Relaxed structures from a DFT study of these cases:
- a regular Si-Si bond near the interface of SiO2 on Si(001) (model 2)
- a regular Si-Si bond with added H and NH2 near the interface of SiO2 on Si(001) (model 2)

They can include metastable forms and reference structures, such as a clean host or a free molecule. Learned potentials proposed many of the starting structures, and made any amorphous part.

A periodic cell (H9NO84Si167), relaxed in r2SCAN:
261
Lattice="12.1738 0 0 0 12.1738 0 0.0833 -0.0539 29.9199" pbc="T T T"
H 12.114 8.18 0.058
Si 9.063 6.948 0.197
Si 7.029 10.752 0.535
O 7.842 7.93 0.648
Si 4.102 5.237 0.659
Si 0.927 0.411 0.824
O 8.596 5.571 0.911
O 3.828 6.783 1.049
H 3.527 1.229 1.076
Si 10.061 3.009 1.096
Si 11.153 7.753 1.09
O 2.031 11.416 1.14
Si 4.91 1.759 1.205
Si 0.024 4.097 1.227
Si 10.9 11.646 1.254
Si 7.303 8.836 1.927
O 2.964 9.087 1.88
Si 6.134 0.049 2.207
Si 8.72 4.589 2.219
Si 1.122 2.329 2.307
Si 4.723 3.749 2.366
Si 3.519 7.637 2.408
Si 9.904 1.147 2.481
Si 12.038 6.066 2.467
Si 10.974 9.653 2.459
Si 2.496 10.553 2.45
Si 6.725 4.262 3.528
Si 5.57 7.986 3.495
Si 7.911 0.654 3.635
Si 9.013 9.18 3.614
Si 4.337 11.485 3.608
Si 2.946 2.993 3.682
Si 1.779 6.664 3.705
Si 10.252 5.451 3.817
Si 0.617 10.213 3.823
Si 11.629 1.803 3.877
Si 6.105 6.109 4.891
Si 3.658 1.146 4.976
Si 7.286 2.467 4.992
Si 9.612 7.339 5.04
Si 4.917 9.697 5.008
Si 8.468 10.982 5.014
Si 2.369 4.822 5.051
Si 0.026 12.094 5.126
Si 10.946 3.645 5.157
Si 1.196 8.416 5.162
Si 4.266 5.458 6.309
Si 1.87 0.545 6.415
Si 5.464 1.811 6.353
Si 9.089 3.019 6.429
Si 7.83 6.684 6.399
Si 11.475 7.87 6.427
Si 3.078 9.072 6.395
Si 6.681 10.341 6.4
Si 10.312 11.527 6.399
Si 0.593 4.251 6.485
Si 6.073 -0.01 7.739
Si 4.845 3.634 7.723
Si 3.647 7.249 7.742
Si 9.719 1.177 7.766
Si 1.22 2.376 7.774
Si 8.471 4.855 7.767
Si 12.113 6.07 7.813
Si 7.247 8.506 7.763
Si 10.906 9.71 7.771
Si 2.45 10.893 7.763
Si 7.904 0.558 9.111
Si 11.562 1.756 9.134
Si 3.026 3.01 9.131
Si 6.654 4.226 9.123
Si 1.798 6.692 9.121
Si 5.43 7.892 9.128
Si 9.08 9.087 9.112
Si 0.586 10.307 9.107
Si 4.258 11.541 9.105
Si 10.295 5.435 9.155
Si 3.626 1.154 10.488
Si 7.266 2.367 10.46
Si 10.924 3.582 10.48
Si 2.39 4.853 10.469
Si 6.054 6.072 10.474
Si 9.699 7.29 10.485
Si 1.177 8.512 10.504
Si 4.823 9.731 10.481
Si 8.5 10.904 10.481
Si 12.166 12.096 10.518
Si 5.453 1.746 11.836
Si 9.091 2.938 11.816
Si 0.562 4.243 11.838
Si 4.223 5.46 11.817
Si 7.878 6.697 11.83
Si 6.654 10.342 11.816
Si 1.828 0.514 11.896
Si 11.51 7.899 11.867
Si 2.99 9.168 11.858
Si 10.338 11.436 11.87
Si 1.223 2.401 13.143
Si 4.854 3.6 13.129
Si 8.479 4.813 13.093
Si 3.599 7.318 13.131
Si 9.671 1.074 13.174
Si 12.055 6.062 13.204
Si 7.297 8.567 13.175
Si 6.007 12.096 13.248
Si 10.945 9.657 13.356
Si 2.389 10.885 13.398
Si 11.559 1.698 14.398
Si 1.757 6.722 14.446
Si 5.448 7.932 14.446
Si 3.069 2.989 14.498
Si 6.683 4.213 14.457
Si 10.201 5.407 14.545
Si 7.844 0.481 14.584
Si 9.055 9.121 14.681
Si 4.26 11.48 14.756
Si 0.56 10.255 14.854
Si 10.908 3.483 15.706
Si 2.504 4.924 15.681
Si 6.161 6.118 15.713
Si 7.38 2.426 15.805
Si 9.131 7.069 15.875
Si 12.132 0.1 16.011
Si 3.668 1.255 15.989
Si 1.325 8.317 16.149
Si 4.963 9.567 16.088
Si 8.493 10.959 16.142
O 7.615 6.595 16.376
Si 0.549 4.34 16.849
Si 4.172 5.994 17.012
H 9.837 7.316 17.133
Si 10.09 0.25 17.23
Si 5.596 1.98 17.195
Si 9.318 2.547 17.162
O 11.787 5.672 17.216
Si 1.78 0.846 17.342
Si 3.399 8.287 17.314
Si 6.798 9.944 17.546
Si 0.306 6.994 17.867
O 5.39 3.326 18.095
O 6.148 0.853 18.225
H 2.153 11.87 18.206
Si 1.465 2.952 18.467
O 9.114 3.304 18.63
Si 4.278 4.36 18.663
O 11.332 7.657 18.776
O 2.941 3.479 18.941
N 1.47 6.188 18.857
O 3.176 8.641 18.933
O 10.285 10.043 18.936
Si 6.064 11.615 18.994
H 2.354 6.589 19.108
Si 10.597 11.584 19.336
Si 7.264 8.404 19.398
O 6.299 7.074 19.477
O 8.837 7.982 19.614
Si 10.339 8.585 19.608
O 4.56 11.495 19.599
H 1.061 5.767 19.685
O 0.53 2.977 19.798
O 12.143 11.757 19.845
O 4.8 4.951 20.081
Si 8.927 3.133 20.232
O 7.091 11.625 20.252
O 7.985 1.862 20.533
Si 5.393 6.349 20.631
Si 3.072 8.461 20.551
H 6.873 9.192 20.588
O 9.68 12.005 20.611
O 2.382 0.078 20.828
O 10.355 2.838 20.924
Si 8.193 0.336 21.022
O 8.254 4.42 20.959
O 4.125 7.305 21.011
O 1.544 8.145 21.004
Si 3.749 11.39 20.987
O 11.039 8.774 21.053
Si 0.805 -0.029 21.188
Si 11.936 2.773 21.192
O 3.449 9.835 21.282
O 0.227 1.351 21.799
O 11.878 6.46 21.767
Si 0.117 8.027 21.767
O 6.327 5.952 21.901
O 4.642 11.903 22.223
O 0.125 3.916 22.258
Si 7.351 4.745 22.279
O 0.69 11.001 22.3
H 8.034 0.204 22.471
O 6.581 3.386 22.733
Si 12.048 5.352 22.927
O 0.174 8.676 23.256
O 8.248 5.194 23.558
Si 0.079 10.265 23.588
O 1.179 5.804 23.74
Si 4.633 0.077 23.798
O 10.735 10.793 23.783
O 4.958 1.645 23.892
O 10.803 5.387 23.94
Si 6.157 2.679 24.13
O 3.172 11.923 24.41
Si 9.451 4.817 24.582
O 5.744 11.438 24.625
O 9.627 3.208 24.721
O 7.397 1.887 24.821
O 8.237 10.682 24.788
O 5.581 6.42 24.942
O 6.347 8.92 24.948
O 0.973 10.577 24.905
O 3.263 5.171 25.012
Si 9.761 11.129 25.032
O 5.605 3.825 25.114
O 9.72 0.57 25.24
Si 1.683 5.392 25.203
Si 8.899 1.954 25.438
Si 6.755 10.428 25.354
Si 4.774 5.136 25.505
Si 2.415 11.017 25.506
O 0.979 3.974 25.601
Si 6.059 7.645 25.879
O 3.317 9.728 25.886
O 9.217 5.484 26.044
O 1.333 6.607 26.22
O 10.349 10.197 26.213
O 2.917 2.483 26.593
O 7.395 7.262 26.703
O 0.461 1.555 26.818
Si 1.373 2.919 26.776
O 4.886 7.956 26.946
O 2.197 11.793 26.905
O 8.821 2.27 27.018
O 6.687 10.56 26.985
O 4.752 5.21 27.122
H 3.621 2.683 27.219
Si 8.294 6.04 27.255
Si 3.743 9.028 27.294
O 12.04 8.5 27.489
Si 1.12 7.435 27.601
Si 11.156 9.878 27.566
Si 0.926 0.241 27.681
O 7.322 4.834 27.754
O 2.446 8.313 27.94
O 12.047 11.203 27.857
O 5.439 2.946 28.073
O 1.097 3.711 28.141
Si 5.786 4.537 28.152
O 5.523 0.322 28.251
O 4.418 10.096 28.321
Si 5.842 10.894 28.358
O 9.282 0.16 28.478
Si 8.896 1.735 28.526
O 9.165 6.602 28.506
O 10.018 9.795 28.744
O 0.943 6.293 28.753
Si 5.878 1.701 29.032
O 1.273 0.762 29.178
O 7.472 1.851 29.278
Si 1.312 4.789 29.304
O 9.903 2.643 29.403
O 5.501 5.137 29.617
Si 9.396 11.099 29.567
O 2.892 4.691 29.726

A periodic cell (H9NO84Si167), relaxed in r2SCAN:
261
Lattice="12.1738 0 0 0 12.1738 0 0.0833 -0.0539 29.9199" pbc="T T T"
H 12.116 8.173 0.06
Si 9.069 6.946 0.208
Si 7.025 10.745 0.534
Si 4.109 5.237 0.667
O 7.847 7.927 0.658
Si 0.937 0.4 0.805
O 8.603 5.567 0.919
H 3.528 1.229 1.085
Si 10.066 3.004 1.094
O 3.838 6.783 1.059
Si 11.159 7.75 1.098
O 2.039 11.41 1.142
Si 4.912 1.757 1.209
Si 0.029 4.096 1.225
Si 10.907 11.638 1.246
Si 7.306 8.835 1.934
O 2.971 9.086 1.889
Si 6.138 0.048 2.208
Si 8.727 4.584 2.225
Si 1.13 2.323 2.296
Si 4.73 3.748 2.372
Si 3.526 7.636 2.417
Si 9.915 1.14 2.477
Si 12.045 6.061 2.472
Si 10.983 9.653 2.462
Si 2.503 10.553 2.456
Si 6.732 4.264 3.534
Si 5.576 7.989 3.503
Si 7.919 0.655 3.631
Si 9.02 9.182 3.616
Si 4.343 11.487 3.614
Si 2.95 2.992 3.683
Si 1.784 6.663 3.713
Si 10.26 5.447 3.822
Si 0.624 10.213 3.829
Si 11.64 1.798 3.873
Si 6.115 6.115 4.898
Si 3.666 1.15 4.981
Si 7.296 2.467 4.993
Si 9.62 7.34 5.042
Si 4.923 9.701 5.015
Si 8.473 10.986 5.013
Si 2.376 4.821 5.058
Si 0.035 12.093 5.132
Si 10.956 3.639 5.157
Si 1.203 8.417 5.17
Si 4.275 5.465 6.313
Si 1.881 0.546 6.423
Si 5.475 1.816 6.356
Si 9.098 3.018 6.433
Si 7.841 6.692 6.408
Si 11.479 7.874 6.432
Si 3.085 9.078 6.403
Si 6.689 10.346 6.404
Si 10.314 11.532 6.399
Si 0.597 4.249 6.491
Si 6.084 -0.005 7.744
Si 4.862 3.644 7.723
Si 3.658 7.257 7.75
Si 9.722 1.177 7.774
Si 1.224 2.374 7.781
Si 8.484 4.86 7.769
Si 12.117 6.072 7.816
Si 7.26 8.518 7.773
Si 10.904 9.718 7.773
Si 2.465 10.898 7.778
Si 7.909 0.556 9.126
Si 11.561 1.756 9.145
Si 3.041 3.019 9.118
Si 6.672 4.231 9.13
Si 1.803 6.703 9.12
Si 5.445 7.901 9.136
Si 9.088 9.105 9.134
Si 0.58 10.328 9.1
Si 4.281 11.542 9.121
Si 10.3 5.446 9.165
Si 3.642 1.172 10.48
Si 7.275 2.368 10.468
Si 10.924 3.588 10.484
Si 2.402 4.857 10.454
Si 6.079 6.082 10.479
Si 9.702 7.302 10.5
Si 1.167 8.534 10.484
Si 4.864 9.737 10.508
Si 8.513 10.919 10.52
Si 12.162 12.1 10.539
Si 5.463 1.744 11.843
Si 9.097 2.936 11.828
Si 0.573 4.253 11.821
Si 4.238 5.463 11.796
Si 2.977 9.204 11.816
Si 1.839 0.554 11.877
Si 7.889 6.709 11.861
Si 11.511 7.934 11.87
Si 6.699 10.317 11.886
Si 10.341 11.453 11.929
Si 1.23 2.428 13.146
Si 4.86 3.607 13.126
Si 8.468 4.803 13.098
Si 3.575 7.342 13.051
Si 9.702 1.117 13.233
Si 12.06 6.076 13.165
Si 7.355 8.542 13.283
Si 6.035 12.104 13.271
Si 10.931 9.653 13.41
Si 2.415 10.938 13.351
Si 1.767 6.732 14.387
Si 5.373 7.963 14.393
Si 11.593 1.785 14.469
Si 3.073 3.006 14.497
Si 6.671 4.212 14.477
Si 10.22 5.405 14.502
Si 7.865 0.5 14.621
Si 0.595 10.347 14.786
Si 4.267 11.489 14.754
Si 9.133 9.036 14.879
Si 6.012 6.136 15.647
Si 2.495 4.951 15.665
Si 10.941 3.584 15.795
Si 7.387 2.446 15.851
Si 12.156 0.14 16.035
Si 3.674 1.266 15.978
Si 9.043 6.821 16.007
Si 1.39 8.425 15.976
Si 4.954 9.57 16.091
O 7.405 6.81 16.218
Si 8.52 10.972 16.177
Si 0.609 4.443 16.939
Si 4.102 6.003 17.046
Si 5.576 1.991 17.208
Si 9.334 2.588 17.202
Si 10.107 0.28 17.253
Si 3.384 8.289 17.319
Si 1.808 0.882 17.361
N 9.365 5.961 17.444
Si 6.795 9.968 17.543
O 12.207 5.845 17.615
Si 0.242 7.461 17.74
H 10.297 5.749 17.759
O 5.293 3.325 18.099
O 10.986 8.172 18.064
H 8.741 6.095 18.227
H 2.183 11.913 18.232
O 6.112 0.878 18.259
Si 1.457 2.968 18.518
O 9.138 3.253 18.711
Si 4.246 4.39 18.721
H 1.053 7.607 18.942
O 3.205 8.627 18.937
Si 6.079 11.627 19.009
O 2.872 3.591 19.073
O 9.912 10.223 19.23
O 6.338 7.054 19.45
Si 7.249 8.421 19.383
Si 10.249 8.675 19.409
Si 10.522 11.707 19.417
O 8.814 7.943 19.579
O 4.583 11.454 19.621
O 0.444 2.907 19.788
O 12.102 11.726 19.843
O 4.865 4.949 20.109
O 7.146 11.667 20.235
Si 8.918 3.157 20.312
Si 3.111 8.4 20.548
O 7.893 1.959 20.65
Si 5.457 6.354 20.641
H 6.865 9.19 20.589
O 9.707 0.119 20.694
O 11.252 8.565 20.655
O 2.37 0.059 20.805
O 10.332 2.89 21.042
O 8.268 4.484 20.985
O 4.233 7.336 21.03
Si 3.729 11.353 20.983
Si 8.158 0.424 21.077
O 1.656 7.922 21.064
Si 11.922 2.744 21.23
Si 0.794 12.116 21.17
O 3.377 9.81 21.27
Si 0.15 7.884 21.647
O 11.833 6.35 21.745
O 0.21 1.306 21.803
O 6.374 5.997 21.93
O 4.625 11.86 22.219
O 0.198 3.846 22.305
Si 7.374 4.779 22.32
O 0.684 10.954 22.259
H 7.961 0.209 22.511
O 6.584 3.429 22.769
Si 12.07 5.291 22.934
O 12.217 8.625 23.093
Si 12.226 10.191 23.518
O 8.276 5.21 23.598
O 1.19 5.804 23.733
Si 4.621 0.054 23.788
O 10.729 10.765 23.763
O 4.964 1.623 23.858
O 10.842 5.325 23.968
Si 6.147 2.669 24.134
O 3.154 11.895 24.39
Si 9.476 4.795 24.61
O 5.731 11.419 24.623
O 9.619 3.182 24.733
O 7.386 1.868 24.82
O 0.988 10.438 24.825
O 8.231 10.666 24.77
O 6.35 8.902 24.946
O 3.268 5.186 25.027
O 5.609 6.388 24.955
Si 9.757 11.105 25.015
O 5.571 3.783 25.141
O 9.713 0.546 25.233
Si 1.686 5.396 25.201
Si 6.751 10.414 25.346
Si 8.887 1.927 25.44
Si 4.777 5.121 25.52
Si 2.395 10.953 25.457
O 0.996 3.972 25.605
Si 6.077 7.626 25.881
O 3.331 9.697 25.863
O 9.251 5.462 26.073
O 1.319 6.611 26.213
O 10.343 10.169 26.196
O 2.917 2.438 26.606
O 7.419 7.253 26.699
O 0.457 1.554 26.813
Si 1.381 2.909 26.777
O 2.137 11.736 26.845
O 4.903 7.941 26.948
O 8.806 2.244 27.02
O 6.691 10.555 26.977
O 4.753 5.202 27.136
H 3.633 2.695 27.197
Si 8.311 6.032 27.265
Si 3.753 9.013 27.28
O 12.042 8.501 27.495
Si 1.121 7.433 27.597
Si 11.141 9.868 27.559
Si 0.911 0.223 27.657
O 7.328 4.831 27.76
O 12.008 11.209 27.848
O 2.453 8.305 27.929
O 5.447 2.943 28.081
O 1.115 3.704 28.144
Si 5.794 4.533 28.162
O 5.528 0.317 28.251
O 4.418 10.093 28.301
Si 5.844 10.888 28.349
O 9.276 0.149 28.485
Si 8.892 1.723 28.532
O 9.174 6.599 28.518
O 0.949 6.289 28.749
O 10.003 9.782 28.736
Si 5.879 1.694 29.036
O 1.293 0.726 29.154
O 7.473 1.844 29.291
Si 1.32 4.787 29.304
O 9.903 2.635 29.401
O 5.51 5.135 29.628
Si 9.392 11.086 29.569
O 2.899 4.695 29.733

A periodic cell (H9NO84Si167), relaxed in r2SCAN:
261
Lattice="12.1738 0 0 0 12.1738 0 0.0833 -0.0539 29.9199" pbc="T T T"
H 12.113 8.18 0.054
Si 9.065 6.954 0.202
Si 7.04 10.755 0.534
O 7.843 7.937 0.645
Si 4.096 5.235 0.654
Si 0.923 0.42 0.831
O 8.592 5.579 0.914
O 3.815 6.781 1.041
H 3.522 1.229 1.073
Si 10.057 3.013 1.092
Si 11.153 7.759 1.089
O 2.027 11.423 1.134
Si 4.906 1.758 1.2
Si 0.019 4.101 1.221
Si 10.901 11.652 1.263
Si 7.302 8.84 1.925
O 2.957 9.091 1.87
Si 6.132 0.051 2.201
Si 8.716 4.592 2.218
Si 1.115 2.338 2.308
Si 4.719 3.75 2.36
Si 3.511 7.64 2.397
Si 2.492 10.557 2.442
Si 9.897 1.154 2.478
Si 12.034 6.069 2.462
Si 10.972 9.656 2.46
Si 6.719 4.267 3.522
Si 5.563 7.991 3.484
Si 7.904 0.661 3.63
Si 9.009 9.185 3.611
Si 4.332 11.489 3.599
Si 2.942 3 3.676
Si 1.773 6.671 3.698
Si 10.248 5.457 3.813
Si 0.614 10.22 3.819
Si 11.619 1.814 3.873
Si 6.098 6.117 4.882
Si 3.65 1.152 4.964
Si 7.278 2.474 4.984
Si 2.363 4.831 5.042
Si 9.606 7.345 5.035
Si 4.909 9.701 4.997
Si 8.46 10.989 5.007
Si 0.016 12.102 5.117
Si 10.938 3.654 5.153
Si 1.19 8.422 5.156
Si 5.454 1.819 6.341
Si 4.259 5.467 6.299
Si 1.859 0.557 6.402
Si 9.078 3.03 6.422
Si 7.821 6.693 6.392
Si 11.468 7.88 6.42
Si 3.071 9.081 6.385
Si 6.67 10.347 6.39
Si 10.302 11.536 6.391
Si 0.587 4.263 6.475
Si 6.059 -0.003 7.724
Si 4.837 3.643 7.71
Si 3.639 7.258 7.731
Si 2.435 10.905 7.746
Si 9.708 1.188 7.755
Si 1.214 2.389 7.76
Si 8.458 4.865 7.761
Si 12.104 6.08 7.804
Si 7.236 8.516 7.754
Si 10.895 9.721 7.763
Si 7.887 0.57 9.094
Si 11.555 1.773 9.117
Si 3.02 3.024 9.117
Si 6.64 4.235 9.116
Si 10.284 5.447 9.145
Si 1.79 6.705 9.109
Si 5.418 7.903 9.118
Si 9.068 9.102 9.104
Si 0.575 10.323 9.093
Si 4.237 11.557 9.085
Si 7.248 2.373 10.449
Si 3.616 1.169 10.474
Si 10.913 3.594 10.468
Si 2.384 4.866 10.454
Si 6.035 6.081 10.466
Si 9.685 7.301 10.473
Si 1.166 8.526 10.485
Si 4.797 9.747 10.456
Si 8.488 10.925 10.466
Si 12.163 12.12 10.5
Si 5.436 1.757 11.831
Si 9.077 2.942 11.798
Si 0.557 4.257 11.816
Si 4.204 5.476 11.817
Si 7.862 6.703 11.816
Si 11.498 7.916 11.845
Si 2.972 9.181 11.844
Si 6.623 10.369 11.779
Si 10.331 11.474 11.846
Si 1.822 0.536 11.885
Si 1.215 2.424 13.134
Si 4.83 3.61 13.126
Si 8.453 4.805 13.073
Si 3.565 7.335 13.13
Si 7.242 8.588 13.122
Si 9.671 1.099 13.177
Si 12.051 6.076 13.175
Si 5.999 12.106 13.24
Si 10.938 9.696 13.308
Si 2.387 10.905 13.379
Si 11.559 1.742 14.408
Si 5.418 7.95 14.435
Si 3.046 3.013 14.505
Si 6.662 4.207 14.452
Si 10.198 5.401 14.492
Si 1.718 6.753 14.455
Si 7.839 0.496 14.579
Si 9.012 9.179 14.57
Si 0.548 10.293 14.816
Si 4.261 11.474 14.751
Si 10.915 3.528 15.731
Si 2.481 4.959 15.694
Si 6.14 6.127 15.681
Si 9.108 7.116 15.692
Si 7.376 2.432 15.814
Si 12.143 0.128 16.003
Si 3.666 1.256 15.965
Si 1.252 8.377 16.13
Si 4.947 9.557 16.11
Si 8.487 10.965 16.131
O 7.632 6.602 16.267
Si 0.565 4.331 16.909
Si 4.155 6.027 17.021
N 10.025 7.536 17.075
Si 10.104 0.246 17.229
Si 5.576 1.976 17.186
Si 9.323 2.554 17.166
Si 1.811 0.829 17.349
Si 3.336 8.291 17.32
H 9.855 8.492 17.362
O 11.907 5.615 17.539
Si 6.817 9.936 17.562
H 9.843 6.915 17.853
Si 0.281 7.104 17.904
O 5.34 3.324 18.07
O 6.105 0.848 18.227
H 2.177 11.828 18.184
Si 1.498 2.92 18.494
O 9.13 3.314 18.634
H 1.576 6.752 18.57
Si 4.283 4.395 18.674
O 3.157 8.663 18.928
O 2.916 3.574 18.998
O 10.437 10.025 18.965
Si 6.055 11.609 18.999
O 11.557 7.66 19.136
Si 10.642 11.597 19.343
O 6.425 7.085 19.512
Si 7.358 8.436 19.465
O 4.559 11.451 19.609
O 8.945 8.055 19.746
O 0.532 2.897 19.794
Si 10.465 8.64 19.789
O 12.166 11.83 19.881
O 4.897 4.961 20.061
Si 8.949 3.127 20.237
O 7.079 11.638 20.257
O 7.996 1.86 20.518
Si 3.074 8.413 20.534
Si 5.468 6.361 20.63
H 6.926 9.225 20.637
O 9.672 11.975 20.591
O 2.41 0.097 20.848
O 10.368 2.796 20.926
Si 8.198 0.336 21.014
O 8.295 4.421 20.966
O 4.2 7.321 20.977
O 1.578 8.026 21.029
Si 3.744 11.351 20.997
Si 0.837 0.008 21.23
Si 11.95 2.773 21.203
O 11.107 8.915 21.239
O 3.391 9.807 21.275
Si 0.177 8.041 21.85
O 0.265 1.381 21.864
O 6.374 5.957 21.919
O 11.791 6.526 21.869
O 0.116 3.96 22.22
O 4.652 11.83 22.237
Si 7.397 4.749 22.291
O 0.731 11.033 22.335
H 8.054 0.211 22.465
O 6.629 3.388 22.738
Si 12.051 5.367 22.948
O 0.332 8.699 23.331
O 8.303 5.195 23.563
Si 0.136 10.286 23.625
O 1.213 5.796 23.725
Si 4.661 0.059 23.797
O 4.996 1.628 23.84
O 10.772 10.768 23.801
O 10.858 5.349 24.021
Si 6.182 2.664 24.118
O 3.208 11.947 24.445
Si 9.479 4.797 24.61
O 5.775 11.431 24.633
O 9.636 3.185 24.732
O 7.41 1.86 24.817
O 8.264 10.66 24.785
O 5.619 6.396 24.939
O 6.368 8.907 24.948
O 3.289 5.171 25.005
O 0.991 10.649 24.955
Si 9.786 11.11 25.037
O 5.616 3.797 25.108
O 9.736 0.551 25.246
Si 1.708 5.388 25.191
Si 8.907 1.929 25.442
Si 6.781 10.414 25.355
Si 4.798 5.118 25.498
Si 2.449 11.047 25.543
O 1.007 3.967 25.589
Si 6.078 7.629 25.874
O 3.333 9.74 25.898
O 9.225 5.459 26.069
O 1.352 6.598 26.215
O 10.362 10.187 26.23
O 2.939 2.496 26.599
O 7.407 7.251 26.712
O 0.484 1.548 26.809
Si 1.39 2.917 26.77
O 4.893 7.939 26.927
O 8.813 2.251 27.02
O 6.711 10.547 26.987
O 2.245 11.81 26.952
O 4.772 5.196 27.115
H 3.635 2.678 27.24
Si 8.303 6.031 27.27
Si 3.761 9.017 27.293
O 12.061 8.496 27.489
Si 1.137 7.427 27.594
Si 11.18 9.874 27.575
Si 0.945 0.246 27.691
O 7.335 4.826 27.778
O 2.465 8.301 27.939
O 12.075 11.198 27.86
O 5.452 2.937 28.077
O 1.092 3.709 28.133
O 5.531 0.309 28.247
Si 5.796 4.529 28.157
O 4.447 10.071 28.327
Si 5.862 10.883 28.356
O 9.3 0.153 28.481
Si 8.899 1.724 28.529
O 9.177 6.603 28.513
O 0.949 6.29 28.75
O 10.046 9.792 28.758
Si 5.883 1.687 29.031
O 1.262 0.785 29.189
O 7.477 1.829 29.287
Si 1.311 4.784 29.296
O 9.899 2.646 29.4
O 5.497 5.135 29.617
Si 9.412 11.095 29.571
O 2.89 4.68 29.719
